Relaxed structures: Im-3m Ra(110) on P42/mnm CrO2(100)

2 cells of Ra(110) on 3 of CrO2(100), with [001] along [01-1]; the film is strained by +3.8% and −2.9% in the plane and −0.1% along its normal. The learned potential PET-MAD placed the film on the substrate, for up to three pairs of terminations. DFT then relaxed up to 6 Å on each side of the interface, with the rest of the substrate held and the rest of the film rigid, and the same atoms of each slab alone.

The strained slab of Im-3m Ra(110) alone (Ra8), relaxed in r2SCAN+rVV10:
8
Lattice="2.9141 4.4063 0 -5.8283 4.4063 0 0 0 25.6" pbc="T T F"
Ra -4.129 5.973 7.261
Ra 0.242 5.973 7.255
Ra -0.771 3.494 10.901
Ra -2.228 7.899 10.903
Ra -3.716 5.686 14.597
Ra 0.656 5.686 14.597
Ra -0.743 3.485 18.432
Ra -2.2 7.891 18.432
